Relaxed structures from a DFT study of an O vacancy near the interface of amorphous SiO2 on amorphous InGaZnO4 (model 2)

They can include metastable forms and reference structures, such as a clean host or a free molecule. Learned potentials proposed many of the starting structures, and made any amorphous part.

A reaction's end (ClGa20HIn20O149Si35Zn20), relaxed in r2SCAN:
246
Lattice="11 0 0 0 11 0 0 0 26.7144" pbc="T T T"
O 6.998 1.394 0.117
In 8.391 5.738 0.085
In 0.01 9.014 0.084
O 3.529 9.063 0.12
Zn 9.021 1.116 0.236
O 7.248 3.903 0.514
Zn 10.714 3.474 0.632
O 6.718 6.882 0.738
O 6.814 9.458 0.92
Zn 5.907 0.147 0.995
O 9.757 10.52 1.014
Ga 2.551 10.519 1.104
Zn 2.693 7.581 1.254
O 9.75 7.79 1.308
Zn 2.338 2.542 1.737
O 3.973 6.248 1.694
O 4.235 0.03 1.799
O 9.52 2.377 1.791
O 1.463 9.163 1.817
O 1.003 4.062 2.025
O 9.066 5.305 2.091
O 1.625 0.836 2.161
Zn 10.717 6.52 2.347
In 8.507 9.209 2.282
Zn 10.559 0.717 2.459
In 7.885 3.42 2.585
In 5.733 6.657 2.598
O 3.539 3.329 2.946
O 1.491 6.823 2.95
In 2.846 5.243 3.189
O 6.591 1.983 3.354
O 7.475 7.629 3.464
Ga 4.557 10.255 3.476
O 6.748 5.056 3.645
Ga 1.621 8.577 3.648
O 8.929 10.808 3.551
O 3.526 8.749 3.716
In 0.06 3.608 3.817
Ga 8.493 5.966 3.837
O 6.357 10.178 3.767
Zn 4.809 2.392 4.015
Zn 1.91 0.818 4.27
O 0.156 1.631 4.251
Ga 7.352 0.659 4.434
O 9.136 4.058 4.404
O 4.436 6.256 4.418
O 10.072 6.715 4.419
O 3.851 0.625 4.492
O 0.904 10.006 4.617
O 1.54 4.639 5.08
Zn 6.877 8.673 5.123
Zn 10.072 0.092 5.159
Ga 5.723 5.14 5.333
Ga 3.712 7.714 5.458
O 4.557 3.641 5.588
O 1.783 7.776 5.552
O 8.619 1.346 5.651
O 5.019 9.015 5.97
Ga 2.76 3.616 6.135
In 0.237 6.334 6.127
O 6.637 6.734 6.129
O 8.3 9.569 6.102
O 6.164 0.967 6.236
O 2.352 1.8 6.283
In 9.021 3.249 6.417
O 7.028 4.226 6.414
In 4.291 0.079 6.516
Ga 1.077 9.48 6.465
O 10.974 10.973 6.933
O 3.968 6.672 7.03
O 9.538 5.312 7.122
Zn 7.846 0.391 7.291
Zn 6.137 2.688 7.272
Ga 7.721 5.796 7.329
O 2.677 9.891 7.262
Ga 0.879 1.487 7.415
O 10.878 3.025 7.415
O 10.855 8.322 7.445
Zn 5.554 7.752 7.498
Ga 9.034 8.84 7.583
O 2.794 4.117 7.894
O 8.032 2.276 8.13
O 1.054 6.1 8.185
Ga 2.956 5.956 8.359
O 8.183 7.406 8.361
O 4.404 0.632 8.586
Zn 10.99 4.508 8.673
O 8.358 10.132 8.786
Zn 3.324 2.509 8.865
O 5.388 3.073 9.005
O 1.649 1.438 9.091
O 7.175 5.247 9.076
O 5.398 8.753 9.054
Ga 0.646 7.825 9.228
In 3.517 9.73 9.175
O 2.558 7.759 9.54
Ga 8.589 2.715 9.806
O 4.15 5.765 9.806
Ga 8.694 6.186 9.823
Ga 5.633 4.655 9.923
O 0.496 9.588 10.033
Zn 9.826 10.581 10.008
O 9.481 4.397 10.146
O 9.942 1.516 10.179
O 10.308 7.085 10.237
In 7.015 8.959 10.301
In 5.255 1.351 10.43
Ga 0.677 2.005 10.52
O 3.67 2.654 10.847
O 1.026 3.826 10.824
O 7.339 2.181 11.09
Ga 3.68 7.103 11.117
O 3.478 10.619 11.059
O 7.861 7.134 11.188
O 6.091 10.641 11.314
O 8.724 9.751 11.517
Ga 2.724 3.936 11.653
In 1.552 10.134 11.748
O 5.876 4.762 11.759
Zn 10.57 4.695 11.905
O 5.286 7.885 11.855
O 0.9 1.121 12.104
O 2.961 5.712 12.219
In 9.636 7.962 12.257
O 2.692 8.291 12.265
In 7.653 0.431 12.409
Zn 6.906 3.41 12.664
In 4.386 9.667 12.748
O 10.758 6.318 12.849
In 6.66 6.438 12.784
Zn 1.439 7.085 13.163
O 0.291 9.075 13.312
O 2.569 3.457 13.427
O 6.207 1.83 13.459
O 8.049 4.761 13.533
O 10.313 3.489 13.597
O 8.987 0.739 13.848
O 8.137 7.604 13.844
O 2.43 10.497 13.809
In 0.928 2.132 13.889
In 3.443 5.13 14.247
O 5.559 10.488 14.207
O 5.24 6.291 14.424
Si 1.125 9.87 14.499
Si 9.153 4.126 14.57
Si 5.606 1.014 14.736
O 0.161 0.094 15.005
Si 9.518 0.002 15.149
O 2.133 6.541 15.055
O 4.16 1.624 15.159
O 8.963 9.512 15.346
O 8.289 3.052 15.431
Si 8.141 8.134 15.373
O 1.632 2.512 15.726
O 9.834 5.052 15.736
Si 5.268 7.289 15.741
O 3.973 8.26 15.71
O 6.573 8.202 15.81
O 1.397 8.938 15.784
O 6.581 1.174 16.037
Si 3.17 2.476 16.089
O 3.859 4.058 16.144
Si 2.458 7.765 16.088
O 9.173 0.809 16.496
Si 7.968 1.88 16.49
O 8.826 7.254 16.525
O 5.101 6.265 16.985
Si 9.402 5.859 17.08
Si 4.656 4.781 17.425
O 3.231 1.993 17.611
O 2.41 7.419 17.652
O 5.933 3.914 17.796
O 8.266 5.077 17.93
O 7.962 2.437 18.005
O 10.598 6.189 18.116
O 0.778 0.83 18.372
Si 7.392 3.853 18.505
Si 2.121 1.728 18.743
O 3.682 4.845 18.687
Si 2.169 7.735 19.242
O 1.526 3.12 19.307
O 10.014 9.833 19.262
O 2.51 9.298 19.525
Si 10.865 0.205 19.568
Si 0.1 6.62 19.618
O 3.051 0.903 19.782
O 7.295 3.891 20.111
O 3.303 6.969 20.129
Si 3.793 5.442 20.196
O 9.809 1.213 20.296
O 0.359 5.214 20.445
O 9.957 7.508 20.402
Si 2.495 10.58 20.525
Si 9.417 9.025 20.587
Si 1.364 3.953 20.681
O 5.288 5.42 20.748
O 0.939 10.909 20.767
O 7.815 9.007 20.935
O 2.809 4.56 21.12
Si 6.472 4.51 21.365
Si 9.363 0.636 21.76
O 0.961 2.871 21.805
O 9.861 10.043 21.825
O 7.748 0.51 21.87
O 3.283 10.482 21.896
O 5.801 3.321 22.234
O 7.401 5.465 22.242
Si 7.294 9.958 22.189
O 5.704 9.79 22.281
H 2.199 7.356 22.513
Cl 1.27 8.238 22.464
O 9.993 1.554 22.923
Si 4.464 10.566 22.964
Si 0.442 2.239 23.187
O 4.95 1.065 23.325
O 9.671 4.973 23.412
O 8.867 7.386 23.378
Si 8.308 5.862 23.518
Si 5.308 2.613 23.585
O 7.882 9.704 23.687
O 1.34 1.16 24.022
O 3.936 3.287 24.187
O 0.479 3.428 24.267
O 1.004 5.924 24.341
O 3.914 9.86 24.305
Si 8.895 8.649 24.394
Si 10.804 4.852 24.532
O 6.465 2.808 24.721
O 3.259 7.293 24.844
O 7.58 5.612 24.908
O 10.319 9.176 24.866
Si 4.021 8.646 25.36
Si 2.104 6.319 25.459
O 5.605 8.325 25.457
Si 1.189 1.231 25.653
Si 3.475 3.455 25.726
O 8.175 8.163 25.793
O 2.811 4.907 25.967
O 10.236 4.878 26.07
O 10.776 1.796 26.209
O 2.372 2.316 26.253
Si 6.385 2.857 26.346
O 1.528 10.777 26.267
O 1.333 7.109 26.634
Si 6.756 8.235 26.556
O 4.778 3.091 26.662

A reaction's end (ClGa20HIn20O149Si35Zn20), relaxed in r2SCAN:
246
Lattice="11 0 0 0 11 0 0 0 26.7144" pbc="T T T"
O 6.991 1.395 0.105
In 8.397 5.724 0.105
In 0.018 8.985 0.067
O 3.543 9.059 0.125
Zn 9.005 1.103 0.236
O 7.231 3.904 0.527
Zn 10.712 3.453 0.638
O 6.749 6.906 0.738
O 6.824 9.473 0.931
Zn 5.9 0.154 0.997
O 9.759 10.492 0.979
Ga 2.549 10.505 1.094
Zn 2.703 7.571 1.248
O 9.757 7.765 1.29
Zn 2.334 2.531 1.739
O 3.987 6.241 1.69
O 4.23 0.03 1.801
O 9.507 2.356 1.786
O 1.463 9.151 1.812
O 0.997 4.05 2.028
O 1.618 0.822 2.146
O 9.072 5.29 2.102
Zn 10.728 6.501 2.343
In 8.52 9.193 2.275
Zn 10.561 0.704 2.443
In 7.885 3.41 2.591
In 5.746 6.656 2.592
O 3.536 3.319 2.947
O 1.501 6.813 2.942
In 2.858 5.238 3.188
O 6.588 1.973 3.351
O 7.487 7.623 3.464
Ga 4.558 10.251 3.475
O 8.939 10.801 3.533
O 6.752 5.052 3.646
Ga 1.625 8.569 3.643
O 3.529 8.744 3.713
In 0.068 3.604 3.83
Ga 8.499 5.957 3.844
O 6.357 10.172 3.772
Zn 4.808 2.385 4.018
O 0.16 1.623 4.243
Zn 1.91 0.809 4.265
Ga 7.355 0.65 4.428
O 9.139 4.048 4.408
O 4.441 6.255 4.415
O 10.082 6.705 4.415
O 3.848 0.62 4.492
O 0.905 9.998 4.613
O 1.545 4.638 5.082
Zn 6.878 8.668 5.124
Zn 10.075 0.088 5.152
Ga 5.724 5.139 5.333
Ga 3.714 7.711 5.457
O 1.786 7.772 5.549
O 8.619 1.339 5.644
O 4.558 3.64 5.586
O 5.02 9.013 5.97
Ga 2.763 3.614 6.138
In 0.24 6.332 6.13
O 6.639 6.733 6.128
O 8.306 9.566 6.095
O 6.162 0.967 6.238
O 2.354 1.798 6.285
In 9.018 3.243 6.419
O 7.028 4.224 6.416
In 4.29 0.077 6.518
Ga 1.078 9.478 6.463
O 10.976 10.972 6.928
O 3.969 6.668 7.03
O 9.538 5.31 7.119
Zn 7.843 0.388 7.288
Zn 6.135 2.687 7.276
Ga 7.722 5.795 7.33
O 2.677 9.889 7.262
Ga 0.879 1.486 7.415
O 10.878 3.024 7.412
O 10.856 8.321 7.443
Zn 5.553 7.751 7.499
Ga 9.035 8.839 7.582
O 2.795 4.117 7.895
O 8.031 2.274 8.13
O 1.053 6.099 8.188
Ga 2.955 5.956 8.361
O 8.184 7.406 8.358
O 4.399 0.636 8.589
Zn 10.987 4.508 8.675
O 8.357 10.132 8.782
Zn 3.32 2.51 8.869
O 5.386 3.076 9.009
O 1.645 1.441 9.094
O 7.172 5.25 9.077
O 5.396 8.758 9.052
Ga 0.643 7.828 9.231
In 3.514 9.733 9.178
O 2.555 7.762 9.541
Ga 8.585 2.717 9.807
O 4.146 5.768 9.809
Ga 8.69 6.19 9.826
Ga 5.63 4.658 9.927
O 0.492 9.592 10.033
Zn 9.821 10.583 10.009
O 9.477 4.4 10.146
O 9.939 1.519 10.177
O 10.304 7.089 10.239
In 7.008 8.962 10.305
In 5.249 1.357 10.435
Ga 0.673 2.01 10.522
O 1.022 3.832 10.824
O 3.665 2.661 10.85
O 7.336 2.186 11.091
Ga 3.674 7.106 11.121
O 3.471 10.624 11.06
O 7.856 7.137 11.19
O 6.085 10.646 11.313
O 8.718 9.756 11.516
Ga 2.719 3.943 11.658
O 5.875 4.768 11.761
In 1.545 10.141 11.75
Zn 10.568 4.7 11.909
O 5.28 7.892 11.855
O 0.894 1.129 12.108
O 2.956 5.718 12.224
In 9.629 7.967 12.261
O 2.686 8.296 12.268
In 7.645 0.436 12.411
Zn 6.905 3.417 12.668
In 6.652 6.445 12.789
In 4.377 9.671 12.752
O 10.754 6.325 12.852
Zn 1.432 7.096 13.174
O 0.284 9.082 13.313
O 2.559 3.467 13.431
O 6.198 1.836 13.456
O 8.043 4.77 13.539
O 10.307 3.498 13.602
O 8.13 7.612 13.846
O 2.422 10.505 13.81
O 8.976 0.741 13.851
In 0.921 2.14 13.895
O 5.548 10.498 14.207
In 3.43 5.141 14.257
O 5.227 6.305 14.426
Si 1.116 9.88 14.501
Si 9.147 4.135 14.578
Si 5.596 1.024 14.735
O 0.152 0.105 15.003
O 2.123 6.553 15.068
Si 9.51 0.007 15.153
O 4.153 1.64 15.159
O 8.282 3.057 15.432
Si 8.131 8.14 15.376
O 8.961 9.514 15.351
O 1.626 2.522 15.73
O 9.826 5.058 15.747
Si 5.256 7.301 15.745
O 3.962 8.273 15.718
O 6.562 8.215 15.808
O 1.386 8.95 15.787
O 6.572 1.181 16.035
Si 3.164 2.488 16.094
Si 2.447 7.78 16.101
O 3.847 4.072 16.151
O 9.163 0.814 16.499
Si 7.958 1.885 16.491
O 8.806 7.255 16.53
O 5.091 6.277 16.989
Si 9.391 5.866 17.091
Si 4.643 4.796 17.436
O 3.229 2.005 17.614
O 2.396 7.451 17.668
O 5.921 3.926 17.8
O 8.259 5.08 17.942
O 7.946 2.441 18.005
O 10.583 6.207 18.129
O 0.776 0.838 18.369
Si 7.378 3.856 18.51
Si 2.121 1.731 18.747
O 3.672 4.865 18.697
O 1.522 3.119 19.317
Si 2.154 7.741 19.264
O 10.034 9.844 19.273
Si 10.861 0.233 19.572
Si 0.09 6.623 19.635
O 2.453 9.304 19.582
O 3.054 0.894 19.773
O 7.278 3.882 20.116
O 3.301 6.986 20.136
Si 3.78 5.458 20.212
O 9.781 1.237 20.275
O 0.338 5.208 20.447
O 9.957 7.521 20.423
Si 9.427 9.043 20.595
Si 2.472 10.604 20.556
Si 1.355 3.959 20.687
O 5.277 5.417 20.759
O 0.927 10.987 20.79
O 7.818 9.024 20.929
O 2.797 4.565 21.124
Si 6.446 4.487 21.37
Si 9.333 0.67 21.741
O 0.951 2.88 21.815
O 9.841 10.084 21.823
O 7.718 0.534 21.852
O 3.281 10.524 21.914
O 5.769 3.291 22.225
Si 7.289 9.977 22.175
O 7.376 5.417 22.271
O 5.703 9.785 22.291
Cl 1.294 8.285 22.591
O 9.96 1.582 22.912
Si 4.463 10.557 22.981
Si 0.42 2.24 23.185
O 8.798 7.386 23.343
O 4.966 1.044 23.376
O 9.658 4.984 23.438
Si 8.283 5.851 23.529
H 0.437 8.716 23.525
Si 5.298 2.603 23.594
O 7.904 9.741 23.674
O 1.303 1.143 24.017
O 3.92 3.27 24.19
O 0.46 3.416 24.28
O 3.905 9.837 24.31
O 0.996 5.913 24.358
Si 8.877 8.641 24.355
Si 10.799 4.846 24.549
O 6.459 2.837 24.722
O 10.377 9.06 24.768
O 7.574 5.644 24.936
O 3.31 7.251 24.89
Si 4.038 8.628 25.366
Si 2.115 6.305 25.453
O 5.632 8.348 25.457
Si 1.174 1.212 25.649
Si 3.46 3.435 25.728
O 8.206 8.236 25.794
O 2.788 4.88 25.981
O 10.231 4.863 26.088
O 10.766 1.776 26.216
O 2.364 2.286 26.249
Si 6.374 2.861 26.348
O 1.51 10.749 26.253
O 1.341 7.115 26.622
Si 6.781 8.26 26.556
O 4.765 3.074 26.665

A reaction's end (ClGa20HIn20O149Si35Zn20), relaxed in r2SCAN:
246
Lattice="11 0 0 0 11 0 0 0 26.7144" pbc="T T T"
In 0.017 8.996 0.042
In 8.447 5.785 0.109
O 3.525 9.038 0.084
Zn 9.052 1.141 0.243
O 7.021 1.463 0.178
Zn 10.754 3.491 0.623
O 7.258 3.981 0.607
O 6.764 6.923 0.748
O 6.819 9.491 0.881
Zn 5.917 0.18 0.988
O 9.772 10.515 0.984
Ga 2.563 10.49 1.092
Zn 2.688 7.544 1.209
O 9.739 7.771 1.26
Zn 2.382 2.521 1.731
O 3.981 6.229 1.678
O 4.245 0.007 1.786
O 9.558 2.392 1.798
O 1.462 9.138 1.791
O 1.046 4.045 2.019
O 9.115 5.314 2.118
O 1.645 0.818 2.154
In 8.502 9.21 2.248
Zn 10.584 0.702 2.444
Zn 10.722 6.544 2.354
In 7.917 3.422 2.615
In 5.744 6.644 2.579
O 1.498 6.814 2.938
O 3.562 3.317 2.955
In 2.851 5.229 3.177
O 6.608 1.989 3.369
O 7.481 7.637 3.454
Ga 4.562 10.248 3.471
O 8.94 10.8 3.53
Ga 1.626 8.572 3.63
O 6.766 5.065 3.655
O 3.525 8.745 3.706
In 0.069 3.596 3.795
Ga 8.503 5.983 3.845
O 6.363 10.176 3.758
Zn 4.825 2.385 4.034
O 0.164 1.621 4.24
Zn 1.917 0.81 4.266
Ga 7.364 0.647 4.424
O 9.156 4.061 4.416
O 4.437 6.252 4.411
O 10.07 6.746 4.434
O 3.857 0.619 4.49
O 0.907 9.998 4.607
Zn 10.079 0.09 5.147
O 1.538 4.633 5.071
Zn 6.875 8.67 5.115
Ga 5.725 5.142 5.331
Ga 3.705 7.708 5.449
O 1.776 7.771 5.547
O 8.618 1.333 5.65
O 4.559 3.641 5.599
O 5.012 9.012 5.954
Ga 2.756 3.609 6.127
In 0.234 6.331 6.129
O 6.631 6.734 6.135
O 8.291 9.565 6.104
O 6.153 0.968 6.247
O 2.348 1.793 6.28
In 9.009 3.242 6.415
O 7.024 4.226 6.418
In 4.284 0.075 6.521
Ga 1.072 9.472 6.459
O 10.975 10.97 6.924
O 3.948 6.677 7.035
O 9.527 5.313 7.128
Zn 7.83 0.389 7.292
Zn 6.114 2.694 7.277
Ga 7.709 5.795 7.339
O 2.67 9.884 7.26
Ga 0.873 1.487 7.412
O 10.863 3.02 7.413
Zn 5.539 7.757 7.487
O 10.848 8.329 7.465
Ga 9.025 8.84 7.587
O 2.767 4.115 7.883
O 8.012 2.28 8.13
O 1.034 6.106 8.197
Ga 2.93 5.947 8.354
O 8.177 7.406 8.376
O 4.37 0.636 8.594
Zn 10.954 4.516 8.658
O 8.348 10.133 8.788
Zn 3.29 2.529 8.891
O 5.344 3.08 9.004
O 5.387 8.775 9.029
O 1.622 1.452 9.099
O 7.134 5.257 9.084
In 3.496 9.729 9.179
Ga 0.617 7.828 9.256
O 2.526 7.779 9.573
Ga 8.56 2.723 9.808
O 4.08 5.754 9.824
Ga 8.663 6.183 9.841
Ga 5.582 4.665 9.918
Zn 9.806 10.585 10.018
O 9.459 4.402 10.141
O 0.463 9.582 10.083
O 9.909 1.522 10.196
O 10.289 7.066 10.271
In 6.994 8.945 10.291
In 5.215 1.347 10.433
Ga 0.647 2.022 10.526
O 1.016 3.836 10.846
O 3.644 2.666 10.885
O 7.292 2.183 11.074
Ga 3.609 7.102 11.138
O 3.444 10.621 11.061
O 7.825 7.124 11.206
O 6.068 10.629 11.303
O 8.703 9.737 11.521
Ga 2.708 3.951 11.707
O 5.792 4.772 11.755
O 5.242 7.882 11.809
In 1.526 10.146 11.79
Zn 10.58 4.741 11.897
O 0.868 1.133 12.108
O 2.91 5.737 12.263
In 9.591 7.951 12.283
O 2.665 8.303 12.326
In 7.639 0.437 12.375
Zn 6.775 3.389 12.645
In 4.378 9.661 12.718
In 6.576 6.443 12.791
O 10.752 6.337 12.9
Zn 1.369 7.207 13.305
O 6.15 1.77 13.428
O 0.284 9.054 13.416
O 2.474 3.53 13.488
O 10.212 3.482 13.534
O 7.926 4.746 13.493
O 8.962 0.729 13.82
O 2.4 10.531 13.82
In 0.841 2.162 13.881
O 8.077 7.59 13.853
O 5.505 10.433 14.224
In 3.285 5.255 14.323
O 5.105 6.425 14.421
Si 9.028 4.081 14.5
Si 1.119 9.921 14.562
Si 5.543 0.97 14.715
O 0.114 0.133 15.004
Si 9.475 0.002 15.133
O 4.095 1.597 15.099
O 8.174 2.986 15.34
O 2.103 6.666 15.35
O 8.928 9.51 15.324
Si 8.118 8.127 15.38
O 1.565 2.485 15.721
O 9.678 4.998 15.675
Si 5.236 7.296 15.816
O 6.571 8.168 15.879
O 1.425 9.091 15.904
O 6.499 1.138 16.028
Si 3.118 2.471 16.017
O 3.994 8.316 15.996
O 3.813 4.049 16.068
Si 2.45 7.933 16.354
O 9.103 0.8 16.478
Si 7.888 1.856 16.453
O 8.872 7.262 16.508
Si 9.168 5.764 17.006
O 5.121 6.161 16.971
Si 4.562 4.715 17.404
O 3.233 2.056 17.558
O 7.854 5.093 17.672
O 5.71 3.743 17.922
O 7.898 2.455 17.95
O 2.337 7.887 17.987
O 10.245 5.788 18.184
O 0.926 0.8 18.327
Si 7.236 3.825 18.461
O 3.517 4.881 18.598
Si 2.13 1.867 18.706
O 1.404 3.215 19.221
O 10.202 9.728 19.224
H 1.148 6.55 19.308
Si 0.07 0.094 19.52
Si 2.862 8.185 19.515
Si 10.793 6.2 19.645
O 3.417 9.698 19.614
O 3.11 1.319 19.876
O 3.933 7.055 19.893
O 7.346 3.925 20.069
Si 3.768 5.457 20.101
O 10.033 1.119 20.249
O 9.906 7.384 20.342
Si 9.526 8.951 20.533
O 10.919 4.887 20.612
O 1.222 10.778 20.628
Si 2.827 10.899 20.565
Si 1.242 3.939 20.662
O 5.148 5.041 20.767
O 7.915 9.009 20.867
O 2.533 4.888 20.965
Cl 1.71 8.063 21.254
Si 6.477 4.38 21.37
Si 9.522 0.563 21.695
O 7.902 0.489 21.766
O 1.175 2.778 21.786
O 10.019 9.97 21.757
O 3.441 10.95 22.026
Si 7.38 9.967 22.105
O 5.777 9.85 22.211
O 5.988 3.116 22.261
O 7.287 5.43 22.274
O 10.124 1.498 22.858
Si 4.625 10.629 23.046
Si 0.546 2.219 23.158
O 8.827 7.35 23.338
O 9.582 4.92 23.421
Si 8.24 5.839 23.527
O 7.966 9.715 23.604
O 5.274 0.978 23.655
Si 5.483 2.575 23.683
O 1.421 1.174 24.045
O 4.05 3.224 24.175
O 0.494 3.448 24.189
O 3.953 9.8 24.246
O 0.927 5.969 24.274
Si 8.922 8.624 24.339
Si 10.772 4.845 24.487
O 6.597 2.949 24.808
O 3.23 7.295 24.781
O 10.376 9.081 24.802
O 7.563 5.665 24.955
Si 4.023 8.609 25.326
Si 2.07 6.32 25.369
O 5.603 8.276 25.444
Si 1.231 1.24 25.664
Si 3.516 3.459 25.689
O 2.795 4.896 25.838
O 8.181 8.226 25.754
O 10.243 4.858 26.044
O 10.817 1.818 26.202
O 2.425 2.317 26.252
O 1.54 10.775 26.265
Si 6.422 2.937 26.42
Si 6.769 8.253 26.529
O 1.332 7.082 26.59
O 4.802 3.155 26.674

A reaction's end (ClGa20HIn20O149Si35Zn20), relaxed in HSE06:
246
Lattice="11 0 0 0 11 0 0 0 26.7144" pbc="T T T"
O 6.954 1.342 0.078
In 8.332 5.622 0.057
In 0.025 8.999 0.076
O 3.554 9.082 0.096
Zn 8.987 1.09 0.206
O 7.204 3.842 0.517
Zn 10.683 3.449 0.641
O 6.764 6.864 0.726
Zn 5.874 0.068 0.937
O 6.843 9.42 0.938
O 9.762 10.504 0.969
Ga 2.55 10.53 1.091
Zn 2.73 7.596 1.235
O 9.818 7.821 1.348
O 9.46 2.341 1.745
Zn 2.308 2.577 1.744
O 4.018 6.281 1.716
O 4.232 0.013 1.805
O 1.492 9.166 1.807
O 0.946 4.065 2.037
O 1.627 0.85 2.139
O 9.044 5.294 2.058
Zn 10.759 6.474 2.306
In 8.55 9.202 2.276
Zn 10.553 0.736 2.424
In 7.894 3.407 2.6
In 5.779 6.667 2.596
O 1.527 6.825 2.941
O 3.507 3.359 2.961
In 2.898 5.285 3.213
O 6.591 2.009 3.387
O 7.501 7.634 3.461
Ga 4.555 10.274 3.492
O 8.934 10.808 3.528
O 6.768 5.07 3.649
Ga 1.638 8.582 3.638
O 3.531 8.77 3.739
Ga 8.518 5.963 3.805
O 6.35 10.19 3.791
In 0.101 3.632 3.873
Zn 4.794 2.412 4.02
O 0.159 1.646 4.218
Zn 1.905 0.815 4.26
Ga 7.359 0.66 4.417
O 9.151 4.039 4.38
O 4.461 6.285 4.426
O 10.108 6.664 4.39
O 3.848 0.638 4.51
O 0.912 10.006 4.609
Zn 10.082 0.113 5.144
O 1.558 4.666 5.095
Zn 6.882 8.682 5.13
Ga 5.742 5.159 5.334
Ga 3.718 7.735 5.468
O 1.785 7.793 5.549
O 8.608 1.342 5.641
O 4.56 3.681 5.578
O 5.024 9.029 5.986
In 0.25 6.363 6.119
O 6.633 6.736 6.146
O 8.31 9.571 6.106
Ga 2.777 3.645 6.15
O 6.154 0.98 6.27
O 2.348 1.84 6.284
In 9.001 3.247 6.393
O 7.039 4.233 6.416
In 4.3 0.086 6.534
Ga 1.091 9.502 6.463
O -0.001 0 6.91
O 3.947 6.704 7.042
O 9.54 5.323 7.083
Zn 7.841 0.391 7.287
Zn 6.15 2.702 7.295
Ga 7.73 5.803 7.331
O 2.687 9.906 7.273
Ga 0.879 1.52 7.409
O 10.856 3.039 7.373
O 10.864 8.351 7.447
Zn 5.542 7.758 7.51
Ga 9.041 8.848 7.587
O 2.811 4.146 7.903
O 8.044 2.287 8.132
O 1.038 6.115 8.175
O 8.204 7.404 8.347
Ga 2.942 5.982 8.373
O 4.386 0.646 8.607
Zn 10.912 4.549 8.604
O 8.358 10.13 8.787
Zn 3.308 2.538 8.893
O 5.393 3.095 9.024
O 1.622 1.496 9.093
O 7.164 5.279 9.075
O 5.402 8.771 9.065
Ga 0.632 7.845 9.238
In 3.524 9.732 9.185
O 2.539 7.767 9.547
Ga 8.589 2.724 9.811
O 4.145 5.792 9.816
Ga 8.675 6.215 9.834
Ga 5.627 4.684 9.93
Zn 9.808 10.592 10.027
O 9.474 4.416 10.127
O 0.478 9.6 10.054
O 9.936 1.529 10.196
O 10.286 7.113 10.239
In 7.002 8.993 10.312
In 5.262 1.38 10.421
Ga 0.665 2.015 10.547
O 3.686 2.671 10.869
O 1.025 3.812 10.904
O 7.342 2.194 11.098
Ga 3.657 7.102 11.142
O 3.448 10.592 11.065
O 7.834 7.164 11.192
O 6.077 10.674 11.298
O 8.694 9.764 11.527
Ga 2.723 3.924 11.699
O 5.899 4.789 11.758
In 1.532 10.132 11.762
Zn 10.562 4.702 11.921
O 5.254 7.897 11.88
O 0.897 1.123 12.126
O 2.968 5.702 12.245
In 9.606 7.978 12.265
O 2.662 8.284 12.276
In 7.622 0.444 12.417
Zn 6.898 3.425 12.677
O 10.728 6.341 12.836
In 6.636 6.461 12.793
In 4.348 9.666 12.753
Zn 1.406 7.098 13.193
O 0.27 9.079 13.318
O 6.198 1.837 13.465
O 2.576 3.466 13.473
O 10.3 3.482 13.616
O 8.035 4.754 13.577
O 2.404 10.489 13.813
O 8.925 0.674 13.882
In 0.925 2.148 13.901
O 8.11 7.611 13.852
O 5.519 10.503 14.188
In 3.427 5.151 14.276
O 5.222 6.303 14.438
Si 1.098 9.875 14.505
Si 9.143 4.109 14.597
Si 5.587 1.018 14.732
O 0.13 0.091 15.008
O 2.119 6.557 15.068
O 4.155 1.644 15.163
Si 9.494 10.964 15.176
Si 8.119 8.113 15.39
O 8.986 9.46 15.393
O 8.298 3.022 15.454
O 1.626 2.494 15.737
O 3.956 8.268 15.723
O 9.834 5.026 15.761
Si 5.249 7.3 15.754
O 6.551 8.216 15.816
O 1.38 8.945 15.787
O 6.563 1.155 16.031
Si 3.162 2.484 16.096
Si 2.442 7.78 16.1
O 3.835 4.072 16.161
O 9.14 0.767 16.52
Si 7.947 1.847 16.499
O 8.756 7.191 16.532
O 5.078 6.276 16.993
Si 9.392 5.832 17.1
Si 4.65 4.789 17.433
O 3.237 2.001 17.615
O 2.388 7.436 17.659
O 5.943 3.932 17.755
O 7.918 2.397 18.014
O 8.301 5.024 17.974
O 10.585 6.215 18.118
O 0.791 0.834 18.37
Si 7.375 3.823 18.504
Si 2.135 1.722 18.748
O 3.707 4.846 18.713
O 1.542 3.107 19.325
Si 2.159 7.73 19.252
O 10.046 9.842 19.261
Si 10.878 0.223 19.567
Si 0.096 6.617 19.623
O 2.457 9.292 19.556
O 3.07 0.878 19.764
O 7.235 3.853 20.103
O 3.308 6.983 20.12
Si 3.788 5.459 20.218
O 9.802 1.229 20.267
O 0.342 5.199 20.425
O 9.976 7.524 20.412
Si 2.488 10.584 20.534
Si 9.441 9.041 20.578
Si 1.361 3.958 20.682
O 5.274 5.43 20.787
O 0.946 10.969 20.777
O 7.837 9.019 20.916
O 2.793 4.576 21.122
Si 6.442 4.483 21.363
Si 9.351 0.663 21.729
O 7.74 0.523 21.845
O 0.954 2.89 21.815
O 9.855 10.079 21.806
O 3.305 10.474 21.884
O 5.771 3.298 22.23
O 7.408 5.407 22.229
Si 7.32 9.967 22.168
O 5.735 9.78 22.277
Cl 1.308 8.263 22.588
O 9.97 1.578 22.897
Si 4.483 10.54 22.951
Si 0.421 2.246 23.18
O 4.953 1.038 23.329
O 8.801 7.375 23.339
O 9.666 4.988 23.431
Si 8.287 5.842 23.502
H 0.46 8.697 23.512
Si 5.287 2.588 23.578
O 7.93 9.727 23.666
O 1.302 1.154 24.014
O 3.913 3.253 24.177
O 0.452 3.418 24.275
O 3.946 9.824 24.286
O 0.999 5.907 24.372
Si 8.89 8.622 24.357
Si 10.797 4.847 24.547
O 6.439 2.798 24.715
O 10.383 9.037 24.784
O 7.548 5.617 24.888
O 3.316 7.254 24.879
Si 4.054 8.624 25.352
Si 2.127 6.307 25.45
O 5.642 8.326 25.47
Si 1.166 1.228 25.643
Si 3.455 3.432 25.711
O 8.216 8.201 25.787
O 2.817 4.889 25.966
O 10.208 4.86 26.075
O 10.757 1.781 26.201
O 2.343 2.31 26.24
Si 6.346 2.806 26.337
O 1.513 10.772 26.252
O 1.365 7.114 26.623
Si 6.8 8.219 26.553
O 4.745 3.046 26.651
